Relaxed structures from a DFT study of one Mg atom on free-standing pristine monolayer 1H-MoSe2

They can include metastable forms and reference structures, such as a clean host or a free molecule. Learned potentials proposed many of the starting structures, and made any amorphous part.

A slab (MgMo27Se54), relaxed in r2SCAN+rVV10:
82
Lattice="14.8664 8.5831 0 -14.8664 8.5831 0 0 0 17" pbc="T T F"
Se -6.615 3.819 5.72
Se -3.307 3.816 5.724
Se -0.001 3.794 5.75
Se 3.304 3.816 5.724
Se 6.613 3.818 5.72
Se -11.582 6.686 5.75
Se -8.27 6.681 5.725
Se -4.96 6.677 5.718
Se -1.652 6.665 5.725
Se 1.65 6.665 5.725
Se 4.957 6.677 5.718
Se 8.268 6.681 5.725
Se 11.58 6.686 5.75
Se -9.91 9.538 5.724
Se -6.606 9.539 5.718
Se -3.304 9.534 5.718
Se -0.001 9.529 5.72
Se 3.302 9.534 5.718
Se 6.604 9.539 5.718
Se 9.908 9.538 5.723
Se -4.947 12.404 5.725
Se -1.653 12.396 5.724
Se 1.651 12.396 5.724
Se 4.945 12.404 5.725
Se -1.643 0.948 5.758
Se 1.641 0.948 5.758
Se -0.001 15.27 5.758
Mo -3.319 1.916 7.376
Mo -0.001 1.903 7.431
Mo 3.317 1.915 7.376
Mo -8.265 4.771 7.38
Mo -4.962 4.773 7.378
Mo -1.659 4.764 7.391
Mo 1.656 4.764 7.391
Mo 4.96 4.773 7.378
Mo 8.263 4.771 7.38
Mo -13.22 7.632 7.431
Mo -9.913 7.637 7.391
Mo -6.609 7.632 7.377
Mo -3.306 7.628 7.377
Mo -0.001 7.624 7.38
Mo 3.304 7.627 7.377
Mo 6.607 7.632 7.377
Mo 9.911 7.637 7.391
Mo 13.218 7.632 7.431
Mo -8.254 10.494 7.378
Mo -4.954 10.49 7.377
Mo -1.654 10.483 7.378
Mo 1.651 10.483 7.378
Mo 4.952 10.49 7.377
Mo 8.252 10.493 7.378
Mo -3.298 13.349 7.391
Mo -0.001 13.335 7.376
Mo 3.296 13.349 7.391
Se -6.614 3.818 9.036
Se -3.32 3.822 9.044
Se 3.318 3.822 9.044
Se 6.612 3.818 9.036
Se -8.257 6.678 9.04
Se -4.959 6.679 9.036
Se -1.657 6.678 9.039
Se 1.654 6.677 9.039
Se 4.957 6.679 9.036
Se 8.255 6.678 9.039
Se -9.898 9.546 9.045
Se -6.604 9.538 9.036
Se -3.306 9.533 9.036
Se -0.001 9.53 9.036
Se 3.304 9.533 9.036
Se 6.602 9.538 9.036
Se 9.896 9.546 9.044
Se -4.956 12.394 9.039
Se -1.652 12.381 9.044
Se 1.649 12.381 9.045
Se 4.954 12.394 9.04
Se -1.675 0.966 9.084
Se 1.673 0.967 9.084
Se -0.001 3.832 9.066
Se -11.549 6.667 9.066
Se 11.547 6.667 9.066
Se -0.001 15.234 9.085
Mg -0.003 0 11.282

A slab (MgMo27Se54), relaxed in r2SCAN+rVV10:
82
Lattice="14.8664 8.5831 0 -14.8664 8.5831 0 0 0 17" pbc="T T F"
Se -3.306 3.792 5.764
Se 0.001 3.792 5.764
Se 3.307 3.805 5.754
Se -8.263 6.667 5.751
Se -4.957 6.662 5.751
Se -1.653 6.655 5.755
Se 1.651 6.662 5.751
Se 4.957 6.667 5.751
Se 8.268 6.673 5.764
Se -13.214 9.527 5.767
Se -9.909 9.529 5.754
Se -6.605 9.528 5.751
Se -3.303 9.522 5.754
Se -0.002 9.522 5.754
Se 3.3 9.528 5.751
Se 6.604 9.529 5.754
Se 9.909 9.527 5.767
Se 13.214 9.508 5.79
Se -8.251 12.392 5.755
Se -4.945 12.392 5.763
Se -1.653 12.386 5.767
Se 1.64 12.392 5.764
Se 4.946 12.392 5.755
Se 8.255 12.388 5.754
Se -3.289 15.257 5.79
Se -0.016 15.257 5.79
Se 3.293 15.256 5.764
Mo 0.011 1.893 7.429
Mo -4.961 4.758 7.413
Mo -1.653 4.752 7.419
Mo 1.655 4.758 7.413
Mo 4.959 4.761 7.41
Mo -13.213 7.631 7.428
Mo -9.909 7.622 7.413
Mo -6.608 7.619 7.408
Mo -3.305 7.614 7.41
Mo 0 7.614 7.41
Mo 3.303 7.619 7.408
Mo 6.604 7.622 7.413
Mo 9.907 7.631 7.428
Mo -11.555 10.485 7.415
Mo -8.255 10.482 7.41
Mo -4.954 10.476 7.413
Mo -1.653 10.469 7.415
Mo 1.649 10.476 7.413
Mo 4.95 10.482 7.41
Mo 8.249 10.485 7.415
Mo 11.55 10.476 7.429
Mo -6.603 13.344 7.419
Mo -3.295 13.332 7.428
Mo -0.01 13.332 7.428
Mo 3.298 13.344 7.419
Mo 6.602 13.344 7.41
Mo -1.653 16.202 7.471
Se -1.653 0.967 9.119
Se -3.311 3.812 9.078
Se 0.006 3.812 9.078
Se 3.311 3.81 9.071
Se -8.258 6.667 9.068
Se -4.959 6.666 9.068
Se -1.653 6.663 9.07
Se 1.654 6.666 9.069
Se 4.953 6.667 9.068
Se 8.249 6.667 9.078
Se -13.194 9.539 9.093
Se -9.903 9.53 9.071
Se -6.608 9.524 9.068
Se -3.306 9.516 9.071
Se 0 9.516 9.071
Se 3.302 9.524 9.068
Se 6.597 9.53 9.071
Se 9.889 9.539 9.093
Se -8.258 12.388 9.07
Se -4.96 12.378 9.078
Se -1.653 12.362 9.093
Se 1.654 12.378 9.078
Se 4.953 12.388 9.07
Se 8.25 12.393 9.071
Se -3.325 15.236 9.119
Se 0.02 15.236 9.119
Se 3.313 15.25 9.078
Mg -1.653 16.203 11.249

A slab (MgMo27Se54), relaxed in r2SCAN+rVV10:
82
Lattice="14.8664 8.5831 0 -14.8664 8.5831 0 0 0 17" pbc="T T F"
Se -1.617 0.951 5.791
Se -6.591 3.806 5.755
Se -3.286 3.804 5.768
Se 0.019 3.785 5.791
Se 3.324 3.804 5.769
Se -8.249 6.669 5.756
Se -4.94 6.665 5.755
Se -1.634 6.652 5.765
Se 1.672 6.652 5.765
Se 4.978 6.665 5.755
Se 8.287 6.669 5.756
Se -13.211 9.534 5.791
Se -9.902 9.533 5.765
Se -6.591 9.527 5.752
Se -3.285 9.522 5.752
Se 0.019 9.515 5.756
Se 3.323 9.521 5.752
Se 6.629 9.527 5.752
Se 9.94 9.533 5.764
Se -8.238 12.389 5.755
Se -4.933 12.388 5.752
Se -1.632 12.383 5.755
Se 1.67 12.382 5.755
Se 4.971 12.388 5.752
Se 0.019 15.246 5.768
Se -3.273 15.252 5.764
Se 3.311 15.252 5.765
Mo -3.287 1.908 7.429
Mo -8.245 4.759 7.411
Mo -4.945 4.762 7.416
Mo -1.645 4.753 7.43
Mo 1.683 4.753 7.43
Mo 4.983 4.762 7.416
Mo -9.897 7.621 7.42
Mo -6.592 7.621 7.411
Mo -3.289 7.618 7.414
Mo 0.019 7.612 7.42
Mo 3.327 7.618 7.414
Mo 6.63 7.621 7.411
Mo 9.935 7.621 7.42
Mo -11.541 10.491 7.43
Mo -8.238 10.482 7.415
Mo -4.936 10.479 7.41
Mo -1.633 10.474 7.411
Mo 1.671 10.474 7.411
Mo 4.974 10.479 7.409
Mo 8.276 10.482 7.414
Mo -6.584 13.342 7.411
Mo -3.283 13.336 7.414
Mo 0.019 13.33 7.416
Mo 3.321 13.336 7.414
Mo -1.623 16.192 7.429
Mo 1.661 16.192 7.43
Mo 0.019 1.896 7.473
Se -3.306 3.815 9.094
Se 0.019 3.827 9.121
Se 3.344 3.815 9.094
Se -8.242 6.665 9.071
Se -4.944 6.67 9.072
Se -1.639 6.672 9.079
Se 1.677 6.672 9.079
Se 4.982 6.67 9.072
Se 8.28 6.665 9.071
Se -13.175 9.513 9.121
Se -9.882 9.527 9.079
Se -6.586 9.527 9.07
Se -3.287 9.526 9.07
Se 0.019 9.524 9.071
Se 3.325 9.526 9.07
Se 6.625 9.527 9.07
Se 9.92 9.527 9.079
Se 13.213 9.513 9.121
Se -8.231 12.39 9.072
Se -4.936 12.384 9.07
Se -1.634 12.376 9.072
Se 1.672 12.376 9.072
Se 4.974 12.384 9.07
Se 8.269 12.39 9.072
Se -3.288 15.238 9.079
Se 0.019 15.222 9.094
Se 3.326 15.238 9.079
Mg 0.019 1.896 11.248

A slab (MgMo27Se54), relaxed in r2SCAN+rVV10:
82
Lattice="14.8664 8.5831 0 -14.8664 8.5831 0 0 0 17" pbc="T T F"
Se -0.001 4.035 6.723
Se -11.378 6.569 6.72
Se 11.371 6.565 6.724
Se -6.575 3.795 6.842
Se -3.297 3.842 6.845
Se 3.299 3.841 6.846
Se -8.193 6.642 6.837
Se 8.192 6.649 6.841
Se -4.937 6.679 6.834
Se -1.663 6.747 6.84
Se 1.664 6.748 6.84
Se 4.936 6.683 6.833
Se -9.899 9.504 6.848
Se -6.619 9.514 6.835
Se -3.32 9.55 6.833
Se 6.613 9.518 6.834
Se 9.89 9.517 6.845
Se 0.002 9.575 6.843
Se 3.317 9.558 6.835
Se -8.292 12.377 6.844
Se -5.013 12.35 6.841
Se -1.678 12.388 6.846
Se 1.685 12.403 6.848
Se 5.017 12.356 6.837
Se -1.699 0.98 6.877
Se 1.691 0.995 6.88
Se -0.016 15.204 6.88
Mo -3.361 1.94 8.501
Mo 3.349 1.938 8.5
Mo -0.008 2.376 8.5
Mo -8.211 4.74 8.5
Mo -4.936 4.781 8.501
Mo -1.639 4.845 8.5
Mo 1.636 4.848 8.5
Mo 4.939 4.786 8.501
Mo -12.82 7.402 8.5
Mo 12.805 7.401 8.501
Mo -9.85 7.552 8.5
Mo -6.577 7.616 8.5
Mo 6.573 7.621 8.501
Mo 9.85 7.579 8.502
Mo -3.314 7.662 8.5
Mo 0.001 7.679 8.5
Mo 3.314 7.666 8.501
Mg -14.86 8.578 8.497
Mo -8.261 10.463 8.501
Mo -4.982 10.462 8.5
Mo -1.676 10.495 8.5
Mo 1.674 10.505 8.5
Mo 4.982 10.47 8.501
Mo 8.257 10.466 8.501
Mo -6.651 13.325 8.501
Mo -3.381 13.325 8.501
Mo -0.004 13.296 8.5
Mo 3.4 13.337 8.5
Se -1.697 0.979 10.124
Se 1.69 0.994 10.119
Se -0.015 15.205 10.12
Se -6.575 3.795 10.16
Se -3.297 3.842 10.157
Se 3.298 3.841 10.155
Se -8.193 6.643 10.164
Se 8.192 6.648 10.161
Se -4.937 6.679 10.167
Se -1.663 6.747 10.16
Se 1.664 6.748 10.16
Se 4.935 6.683 10.168
Se -9.899 9.504 10.152
Se -6.619 9.514 10.166
Se -3.32 9.55 10.168
Se 6.613 9.519 10.168
Se 9.89 9.517 10.157
Se 0.001 9.575 10.157
Se 3.316 9.558 10.166
Se -5.012 12.35 10.161
Se -8.292 12.376 10.158
Se -1.678 12.388 10.155
Se 1.685 12.403 10.152
Se 5.016 12.357 10.163
Se 0 4.035 10.278
Se -11.378 6.569 10.28
Se 11.372 6.565 10.278
